Relaxed surfaces of WTi3Sc4N8 (R-3m)

Miller indices refer to the conventional cell with roughly a = 6.2 Å, c = 15.2 Å. A slab's termination, or an adsorbate's site, needn't be the most stable one. Unless it was free, the lattice is the bulk crystal's, which may come from another functional.

A (01-12) slab with O added as an adsorbate (16 N, 1 O, 8 Sc, 6 Ti and 2 W atoms), relaxed in RPBE with the first 16 atoms held:
33
Lattice="6.2029 0 0 0 6.2379 0 0 0 21.5752" pbc="T T F"
N 0 0.103 6.192
N 0 3.078 6.222
N 3.101 3.084 6.213
N 3.101 0.116 6.267
Sc 1.548 4.733 6.277
Sc 4.655 4.733 6.277
Ti 1.536 1.581 6.406
Ti 4.667 1.581 6.406
W 0 0.07 8.439
Ti 3.101 0.07 8.439
N 1.558 1.583 8.402
N 4.645 1.583 8.402
Sc 0 3.189 8.439
Sc 3.101 3.189 8.439
N 1.558 4.795 8.477
N 4.645 4.795 8.477
N 3.101 0.038 10.648
Sc 1.569 1.636 10.617
Sc 4.634 1.636 10.617
Ti 1.572 4.786 10.594
Ti 4.631 4.786 10.594
N 0 0.031 10.682
N 0 3.255 10.7
N 3.101 3.275 10.666
Ti 0 3.245 12.667
Sc 3.102 0.05 12.823
Sc 0 0.097 12.801
N 1.552 4.683 12.798
N 4.651 4.683 12.798
N 1.56 1.727 12.86
N 4.643 1.727 12.86
W 3.101 3.181 13.176
O 3.101 3.244 14.899

A (01-12) slab with OH added as an adsorbate (1 H, 16 N, 1 O, 8 Sc, 6 Ti and 2 W atoms), relaxed in RPBE with the first 16 atoms held:
34
Lattice="6.2029 0 0 0 6.2379 0 0 0 21.5752" pbc="T T F"
N 0 0.103 6.192
N 0 3.078 6.222
N 3.101 3.084 6.213
N 3.101 0.116 6.267
Sc 1.548 4.733 6.277
Sc 4.655 4.733 6.277
Ti 1.536 1.581 6.406
Ti 4.667 1.581 6.406
W 0 0.07 8.439
Ti 3.101 0.07 8.439
N 1.558 1.583 8.402
N 4.645 1.583 8.402
Sc 0 3.189 8.439
Sc 3.101 3.189 8.439
N 1.558 4.795 8.477
N 4.645 4.795 8.477
Sc 1.517 1.582 10.606
Sc 4.686 1.582 10.606
Ti 1.502 4.846 10.581
Ti 4.702 4.846 10.581
N 0 0.034 10.7
N 3.102 0.043 10.653
N 0 3.265 10.685
N 3.102 3.253 10.689
W 3.101 3.222 12.6
Ti 0 3.303 12.657
Sc 3.102 0.078 12.818
N 1.576 4.7 12.826
N 4.627 4.7 12.827
N 1.609 1.814 12.87
N 4.593 1.815 12.871
Sc 0 0.151 13.237
O 0.004 0.116 15.143
H 6.192 0.111 16.104

A (01-12) slab with OH added as an adsorbate (1 H, 16 N, 1 O, 8 Sc, 6 Ti and 2 W atoms), relaxed in RPBE with the first 16 atoms held:
34
Lattice="6.2029 0 0 0 6.2379 0 0 0 21.5752" pbc="T T F"
N 1.572 1.772 6.17
N 4.631 1.772 6.17
N 1.558 4.72 6.188
N 4.645 4.72 6.188
Sc 0 0.084 6.288
Sc 3.101 0.1 6.265
Ti 0 3.25 6.389
W 3.101 3.259 6.435
Sc 1.551 1.647 8.437
Sc 4.652 1.647 8.437
N 0 3.263 8.397
N 3.101 3.26 8.409
Ti 1.551 4.765 8.437
Ti 4.652 4.765 8.437
N 0 0.033 8.464
N 3.101 0.03 8.477
Ti 3.156 0.01 10.599
W 6.138 0.01 10.58
Sc 3.119 3.24 10.617
Sc 6.179 3.241 10.626
N 4.639 4.78 10.649
N 1.539 1.574 10.692
N 4.638 1.588 10.675
N 1.55 4.799 10.652
Ti 4.645 1.529 12.645
Ti 1.556 1.623 12.643
N 3.093 0.118 12.766
N 6.185 0.092 12.763
N 0.015 3.037 12.836
N 3.063 3.039 12.83
Sc 1.538 4.748 12.819
Sc 4.636 4.653 13.259
O 4.624 4.759 15.182
H 4.656 4.262 16.006

A (01-12) slab with OH added as an adsorbate (1 H, 16 N, 1 O, 8 Sc, 6 Ti and 2 W atoms), relaxed in RPBE with the first 16 atoms held:
34
Lattice="6.2029 0 0 0 6.2379 0 0 0 21.5752" pbc="T T F"
N 1.572 1.772 6.17
N 4.631 1.772 6.17
N 1.558 4.72 6.188
N 4.645 4.72 6.188
Sc 0 0.084 6.288
Sc 3.101 0.1 6.265
Ti 0 3.25 6.389
W 3.101 3.259 6.435
Sc 1.551 1.647 8.437
Sc 4.652 1.647 8.437
N 0 3.263 8.397
N 3.101 3.26 8.409
Ti 1.551 4.765 8.437
Ti 4.652 4.765 8.437
N 0 0.033 8.464
N 3.101 0.03 8.477
W 0 0.003 10.577
Ti 3.101 0.002 10.594
Sc 3.101 3.235 10.608
Sc 0 3.261 10.639
N 1.538 1.579 10.668
N 4.665 1.579 10.668
N 1.559 4.79 10.686
N 4.644 4.79 10.686
Ti 1.565 1.579 12.619
Ti 4.638 1.579 12.619
N 3.101 0.167 12.67
N 3.101 2.968 12.744
N 0 0.073 12.82
N 0 3.072 12.887
Sc 1.615 4.715 13.047
Sc 4.588 4.715 13.047
O 3.101 4.79 14.719
H 3.101 3.975 15.249

A (01-12) slab (16 N, 8 Sc, 6 Ti and 2 W atoms), relaxed in RPBE with the first 16 atoms held:
32
Lattice="6.2029 0 0 0 6.2379 0 0 0 21.5752" pbc="T T F"
N 0 0.103 6.192
N 0 3.078 6.222
N 3.101 3.084 6.213
N 3.101 0.116 6.267
Sc 1.548 4.733 6.277
Sc 4.655 4.733 6.277
Ti 1.536 1.581 6.406
Ti 4.667 1.581 6.406
W 0 0.07 8.439
Ti 3.101 0.07 8.439
N 1.558 1.583 8.402
N 4.645 1.583 8.402
Sc 0 3.189 8.439
Sc 3.101 3.189 8.439
N 1.558 4.795 8.477
N 4.645 4.795 8.477
N 3.102 0.032 10.644
Sc 1.545 1.601 10.597
Sc 4.658 1.601 10.597
N 3.102 3.238 10.646
Ti 1.554 4.785 10.605
Ti 4.649 4.785 10.605
N 0 0.021 10.677
N 0 3.249 10.681
W 3.101 3.24 12.609
Ti 0 3.241 12.659
Sc 0 0.081 12.808
Sc 3.102 0.086 12.817
N 1.577 1.766 12.893
N 4.626 1.766 12.893
N 1.562 4.699 12.878
N 4.641 4.699 12.878
